Relaxed structures: Zr4Zn2In5

The amount of Hg in Zr4Zn2In5 was varied, by putting it in place of one Zn atom in cells of 33 and 22 atoms. In each cell the atoms and the lattice relaxed.

Zr4Zn2In5 (P2/m), relaxed in r2SCAN+D3(BJ)-ATM:
{"group": "P2/m", "cell": {"a": 7.453, "b": 3.208, "c": 9.514, "beta": 94.87}, "sites": [["In", "1b", 0, 0.5, 0], ["In", "2n", 0.0617, 0.5, 0.3095], ["In", "2n", 0.3192, 0.5, 0.8398], ["Zn", "2n", 0.4379, 0.5, 0.3708], ["Zr", "2m", 0.2454, 0, 0.557], ["Zr", "2m", 0.3324, 0, 0.1268]]}

Zr4Zn2In5 (P2/m), relaxed in HSE12s:
{"group": "P2/m", "cell": {"a": 7.485, "b": 3.207, "c": 9.63, "beta": 94.81}, "sites": [["In", "1b", 0, 0.5, 0], ["In", "2n", 0.0642, 0.5, 0.3073], ["In", "2n", 0.3178, 0.5, 0.8381], ["Zn", "2n", 0.4385, 0.5, 0.3704], ["Zr", "2m", 0.2404, 0, 0.5562], ["Zr", "2m", 0.334, 0, 0.1234]]}

Hg substituting for Zn in Zr4Zn2In5 (P2/m), 16.7% Hg, relaxed in r2SCAN:
33
Lattice="-7.5058 0 0.0607 0.7211 0 -9.6261 0 -9.6205 0" pbc="T T T"
In 0.717 -4.801 -9.624
In 0.717 -1.613 -9.624
Zr -4.372 -6.395 -8.451
Zr -4.372 -0.019 -8.451
Zr -4.367 -3.207 -8.382
In -1.75 -8.017 -8.104
In -1.777 -4.81 -8.037
In -1.777 -1.604 -8.037
In -6.577 -8.017 -6.628
In -6.509 -4.806 -6.609
In -6.509 -1.607 -6.609
Hg -3.75 -8.017 -6.034
Zn -3.751 -4.809 -6.015
Zn -3.751 -1.605 -6.015
Zr -1.352 -6.399 -5.318
Zr -1.421 -3.207 -5.341
Zr -1.352 -0.014 -5.318
Zr -5.418 -6.402 -4.19
Zr -5.367 -3.207 -4.222
Zr -5.418 -0.012 -4.19
Zn -3.013 -8.017 -3.48
Zn -3.034 -4.823 -3.55
Zn -3.034 -1.59 -3.55
In -0.274 -8.017 -2.944
In -0.276 -4.79 -2.945
In -0.276 -1.624 -2.945
In -5.002 -8.017 -1.53
In -5.01 -4.796 -1.527
In -5.01 -1.617 -1.527
Zr -2.416 -6.401 -1.169
Zr -2.423 -3.207 -1.179
Zr -2.416 -0.012 -1.169
In -7.49 -8.017 0.043

Hg substituting for Zn in Zr4Zn2In5 (P2/m), 16.7% Hg, relaxed in PBEsol:
33
Lattice="-7.44 0 0.0503 0.7019 0 -9.5587 0 -9.4972 0" pbc="T T T"
In 0.698 -4.74 -9.557
In 0.698 -1.592 -9.557
Zr -4.341 -6.313 -8.413
Zr -4.341 -0.019 -8.413
Zr -4.336 -3.166 -8.347
In -1.74 -7.914 -8.039
In -1.767 -4.748 -7.973
In -1.767 -1.583 -7.973
In -6.515 -7.914 -6.6
In -6.447 -4.745 -6.581
In -6.447 -1.586 -6.581
Hg -3.72 -7.914 -5.995
Zn -3.719 -4.746 -5.978
Zn -3.719 -1.585 -5.978
Zr -1.329 -6.316 -5.286
Zr -1.393 -3.166 -5.308
Zr -1.329 -0.015 -5.286
Zr -5.395 -6.319 -4.167
Zr -5.348 -3.166 -4.2
Zr -5.395 -0.012 -4.167
Zn -2.998 -7.914 -3.459
Zn -3.02 -4.758 -3.529
Zn -3.02 -1.573 -3.529
In -0.288 -7.914 -2.918
In -0.292 -4.729 -2.917
In -0.292 -1.602 -2.917
In -4.965 -7.914 -1.536
In -4.975 -4.735 -1.534
In -4.975 -1.596 -1.534
Zr -2.408 -3.166 -1.155
Zr -2.401 -6.318 -1.148
Zr -2.401 -0.013 -1.148
In -7.424 -7.914 0.032

Hg substituting for Zn in Zr4Zn2In5 (P2/m), 16.7% Hg, relaxed in r2SCAN+D3(BJ)-ATM:
33
Lattice="-7.4792 0 0.062 0.7205 0 -9.5901 0 -9.5804 0" pbc="T T T"
In 0.716 -4.781 -9.589
In 0.716 -1.606 -9.589
Zr -4.355 -6.368 -8.417
Zr -4.355 -0.019 -8.417
Zr -4.35 -3.193 -8.347
In -1.741 -7.984 -8.074
In -1.768 -4.789 -8.008
In -1.768 -1.598 -8.008
In -6.554 -7.984 -6.603
In -6.486 -4.786 -6.585
In -6.486 -1.601 -6.585
Hg -3.735 -7.984 -6.011
Zn -3.736 -4.79 -5.992
Zn -3.736 -1.597 -5.992
Zr -1.344 -6.373 -5.298
Zr -1.413 -3.193 -5.32
Zr -1.344 -0.014 -5.298
Zr -5.399 -6.375 -4.173
Zr -5.349 -3.193 -4.206
Zr -5.399 -0.012 -4.173
Zn -3.001 -7.984 -3.466
Zn -3.023 -4.802 -3.536
Zn -3.023 -1.585 -3.536
In -0.271 -7.984 -2.932
In -0.272 -4.77 -2.932
In -0.272 -1.617 -2.932
In -4.985 -7.984 -1.522
In -4.994 -4.776 -1.519
In -4.994 -1.611 -1.519
Zr -2.408 -6.374 -1.166
Zr -2.414 -3.193 -1.176
Zr -2.408 -0.013 -1.166
In -7.464 -7.984 0.044

Hg substituting for Zn in Zr4Zn2In5 (P2/m), 16.7% Hg, relaxed in HSE06:
33
Lattice="-7.5076 0 0.0663 0.7282 0 -9.6497 0 -9.6002 0" pbc="T T T"
In 0.725 -4.793 -9.648
In 0.725 -1.607 -9.648
Zr -4.363 -6.383 -8.473
Zr -4.363 -0.017 -8.473
Zr -4.359 -3.2 -8.41
In -1.747 -8 -8.119
In -1.77 -4.799 -8.058
In -1.77 -1.601 -8.058
In -6.569 -8 -6.645
In -6.506 -4.796 -6.628
In -6.506 -1.604 -6.628
Hg -3.747 -8 -6.049
Zn -3.749 -4.797 -6.032
Zn -3.749 -1.603 -6.032
Zr -1.399 -3.2 -5.351
Zr -1.337 -6.388 -5.331
Zr -1.337 -0.012 -5.331
Zr -5.429 -6.39 -4.201
Zr -5.383 -3.2 -4.229
Zr -5.429 -0.01 -4.201
Zn -3.012 -8 -3.487
Zn -3.031 -4.811 -3.55
Zn -3.031 -1.589 -3.55
In -0.273 -8 -2.945
In -0.274 -4.783 -2.945
In -0.274 -1.617 -2.945
In -5.005 -8 -1.529
In -5.012 -4.788 -1.525
In -5.012 -1.612 -1.525
Zr -2.42 -6.39 -1.16
Zr -2.425 -3.2 -1.168
Zr -2.42 -0.01 -1.16
In -7.493 -8 0.051

Hg substituting for Zn in Zr4Zn2In5 (P2/m), 16.7% Hg, relaxed in HSE12s:
33
Lattice="-7.5115 0 0.0631 0.7242 0 -9.6779 0 -9.5981 0" pbc="T T T"
In 0.721 -4.792 -9.676
In 0.721 -1.607 -9.676
Zr -4.361 -6.383 -8.51
Zr -4.358 -3.199 -8.451
Zr -4.361 -0.016 -8.51
In -1.745 -7.998 -8.134
In -1.769 -4.798 -8.075
In -1.769 -1.601 -8.075
In -6.565 -7.998 -6.675
In -6.503 -4.795 -6.659
In -6.503 -1.604 -6.659
Hg -3.748 -7.998 -6.068
Zn -3.749 -4.795 -6.052
Zn -3.749 -1.603 -6.052
Zr -1.387 -3.199 -5.366
Zr -1.326 -6.388 -5.346
Zr -1.326 -0.011 -5.346
Zr -5.447 -6.389 -4.22
Zr -5.403 -3.199 -4.246
Zr -5.447 -0.01 -4.22
Zn -3.038 -4.809 -3.561
Zn -3.038 -1.59 -3.561
Zn -3.02 -7.998 -3.501
In -0.284 -7.998 -2.946
In -0.285 -4.783 -2.946
In -0.285 -1.616 -2.946
In -5.014 -7.998 -1.544
In -5.021 -4.787 -1.539
In -5.021 -1.611 -1.539
Zr -2.429 -6.389 -1.152
Zr -2.434 -3.199 -1.158
Zr -2.429 -0.01 -1.152
In -7.497 -7.998 0.048

Hg substituting for Zn in Zr4Zn2In5 (P2/m), 25% Hg, relaxed in r2SCAN:
22
Lattice="0 -6.407 0 7.5167 0 -0.0571 -0.7173 3.2035 9.6703" pbc="T T T"
Zr 2.423 -3.184 1.116
Zr 2.423 -0.02 1.116
In 5.05 -4.805 1.482
In 5.018 -1.602 1.549
In 0.215 -4.805 2.949
In 0.298 -1.602 2.956
Hg 3.043 -4.805 3.55
Zn 3.048 -1.602 3.573
Zr 5.449 -3.185 4.273
Zr 5.449 -0.019 4.273
Zr 1.363 -3.187 5.398
Zr 1.363 -0.017 5.398
Zn 3.753 -1.602 6.046
Zn 3.774 1.602 6.113
In 6.505 -1.602 6.674
In 6.513 1.602 6.662
In 1.787 -1.602 8.064
In 1.772 1.602 8.066
Zr 4.37 -3.206 8.444
Zr 4.37 0.002 8.444
In 6.788 1.602 9.612
In -0.698 -1.602 9.656

Hg substituting for Zn in Zr4Zn2In5 (P2/m), 25% Hg, relaxed in PBEsol:
22
Lattice="0 -6.3201 0 7.4531 0 -0.0482 -0.7003 3.1601 9.6039" pbc="T T T"
In 7.442 -1.58 -0.049
Zr 2.406 -3.142 1.098
Zr 2.406 -0.018 1.098
In 5.013 -4.74 1.487
In 4.983 -1.58 1.554
In 0.23 -4.74 2.921
In 0.313 -1.58 2.929
Hg 3.028 -4.74 3.531
Zn 3.033 -1.58 3.554
Zr 5.426 -3.141 4.245
Zr 5.426 -0.019 4.245
Zr 1.34 -3.145 5.364
Zr 1.34 -0.015 5.364
Zn 3.722 -1.58 6.009
Zn 3.741 1.58 6.076
In 6.444 -1.58 6.641
In 6.453 1.58 6.631
In 1.776 -1.58 8.002
In 1.76 1.58 8.004
Zr 4.341 -3.163 8.408
Zr 4.341 0.003 8.408
In -0.681 -1.58 9.589

Hg substituting for Zn in Zr4Zn2In5 (P2/m), 25% Hg, relaxed in r2SCAN+D3(BJ)-ATM:
22
Lattice="0 -6.3788 0 7.4895 0 -0.0579 -0.716 3.1894 9.6338" pbc="T T T"
Zr 2.413 -3.171 1.113
Zr 2.413 -0.019 1.113
In 5.033 -4.784 1.475
In 5.002 -1.595 1.541
In 0.213 -4.784 2.936
In 0.295 -1.595 2.943
Hg 3.033 -4.784 3.536
Zn 3.037 -1.595 3.559
Zr 5.43 -3.171 4.256
Zr 5.43 -0.019 4.256
Zr 1.357 -3.173 5.378
Zr 1.357 -0.016 5.378
Zn 3.738 -1.595 6.023
Zn 3.759 1.595 6.089
In 6.483 -1.595 6.649
In 6.49 1.595 6.637
In 1.777 -1.595 8.035
In 1.762 1.595 8.036
Zr 4.353 -3.192 8.41
Zr 4.353 0.002 8.41
In -0.697 -1.595 9.62
In 6.762 1.595 9.575

Hg substituting for Zn in Zr4Zn2In5 (P2/m), 25% Hg, relaxed in HSE06:
22
Lattice="0 -6.3972 0 7.5162 0 -0.0643 -0.7264 3.1986 9.6854" pbc="T T T"
Zr 2.424 -3.178 1.114
Zr 2.424 -0.02 1.114
In 5.044 -4.798 1.48
In 5.017 -1.599 1.539
In 0.214 -4.798 2.95
In 0.288 -1.599 2.956
Hg 3.037 -4.798 3.549
Zn 3.043 -1.599 3.57
Zr 5.453 -3.182 4.272
Zr 5.453 -0.017 4.272
Zr 1.349 -3.182 5.401
Zr 1.349 -0.017 5.401
Zn 3.75 -1.599 6.06
Zn 3.768 1.599 6.117
In 6.503 -1.599 6.68
In 6.509 1.599 6.669
In 1.778 -1.599 8.08
In 1.765 1.599 8.081
Zr 4.36 -3.201 8.46
Zr 4.36 0.003 8.46
In 6.78 1.599 9.62
In -0.707 -1.599 9.674

Hg substituting for Zn in Zr4Zn2In5 (P2/m), 25% Hg, relaxed in HSE12s:
22
Lattice="0 -6.3959 0 7.5207 0 -0.0622 -0.7239 3.1979 9.7118" pbc="T T T"
Zr 2.432 -3.179 1.108
Zr 2.432 -0.019 1.108
In 5.053 -4.797 1.493
In 5.026 -1.599 1.551
In 0.225 -4.797 2.95
In 0.297 -1.599 2.957
Hg 3.043 -4.797 3.56
Zn 3.05 -1.599 3.58
Zr 5.47 -3.183 4.286
Zr 5.47 -0.015 4.286
Zr 1.338 -3.182 5.413
Zr 1.338 -0.016 5.413
Zn 3.751 -1.599 6.078
Zn 3.768 1.599 6.133
In 6.501 -1.599 6.707
In 6.506 1.599 6.697
In 1.776 -1.599 8.096
In 1.763 1.599 8.097
Zr 4.359 -3.2 8.497
Zr 4.359 0.002 8.497
In 6.787 1.599 9.648
In -0.705 -1.599 9.7
